Relaxed structures from a DFT study of these cases:
- the step along [1-10] on the (110) surface of Ag (Fm-3m); unreconstructed, one layer high, from the vicinal (7 7 -1) surface with terraces 14.2 Å wide
- the (7 7 -1) surface of Ag (Fm-3m); unreconstructed, vicinal to (110)

They can include metastable forms, forms that only their symmetry keeps from distorting, and reference structures, such as a clean host or a free molecule. Many lattices were held, and may come from another functional.

A slab (44 Ag atoms), relaxed in PBEsol:
44
Lattice="2.8675 0 0 1.4338 14.2658 0 0 0 29.5" pbc="T T F"
Ag 1.434 13.096 6.123
Ag 2.868 2.877 6.505
Ag 2.868 6.932 6.896
Ag 2.868 10.937 7.213
Ag 1.434 0.731 7.602
Ag 1.434 4.778 7.986
Ag 1.434 8.82 8.382
Ag 1.434 12.823 8.877
Ag 2.868 2.603 9.273
Ag 2.868 6.64 9.668
Ag 2.868 10.646 10.068
Ag 1.434 0.433 10.48
Ag 1.434 4.478 10.876
Ag 1.434 8.504 11.28
Ag 1.434 12.528 11.695
Ag 2.868 2.311 12.104
Ag 2.868 6.344 12.508
Ag 2.868 10.37 12.92
Ag 1.434 0.143 13.33
Ag 1.434 4.185 13.729
Ag 1.434 8.211 14.135
Ag 1.434 12.242 14.547
Ag 2.868 2.024 14.953
Ag 2.868 6.055 15.365
Ag 2.868 10.08 15.771
Ag 2.868 14.123 16.17
Ag 1.434 3.896 16.58
Ag 1.434 7.921 16.992
Ag 1.434 11.955 17.396
Ag 2.868 1.738 17.805
Ag 2.868 5.762 18.22
Ag 2.868 9.788 18.624
Ag 2.868 13.832 19.02
Ag 1.434 3.62 19.432
Ag 1.434 7.626 19.832
Ag 1.434 11.662 20.227
Ag 2.868 1.443 20.623
Ag 2.868 5.446 21.118
Ag 2.868 9.488 21.514
Ag 2.868 13.535 21.898
Ag 1.434 3.328 22.287
Ag 1.434 7.334 22.604
Ag 1.434 11.389 22.995
Ag 2.868 1.169 23.377

A slab (32 Ag atoms), relaxed in PBEsol:
32
Lattice="2.8675 0 0 1.4338 14.2658 0 0 0 24.6" pbc="T T F"
Ag 1.434 8.773 6.103
Ag 1.434 12.818 6.469
Ag 2.868 2.588 6.892
Ag 2.868 6.62 7.215
Ag 2.868 10.68 7.576
Ag 1.434 0.437 7.984
Ag 1.434 4.49 8.386
Ag 1.434 8.51 8.865
Ag 1.434 12.542 9.256
Ag 2.868 2.307 9.663
Ag 2.868 6.328 10.058
Ag 2.868 10.382 10.463
Ag 1.434 0.146 10.871
Ag 1.434 4.182 11.28
Ag 1.434 8.212 11.684
Ag 1.434 12.251 12.097
Ag 2.868 2.015 12.503
Ag 2.868 6.053 12.916
Ag 2.868 10.084 13.32
Ag 2.868 14.12 13.729
Ag 1.434 3.883 14.137
Ag 1.434 7.938 14.542
Ag 1.434 11.958 14.937
Ag 2.868 1.724 15.344
Ag 2.868 5.756 15.735
Ag 2.868 9.776 16.214
Ag 2.868 13.828 16.616
Ag 1.434 3.585 17.024
Ag 1.434 7.646 17.385
Ag 1.434 11.678 17.708
Ag 2.868 1.448 18.131
Ag 2.868 5.492 18.497
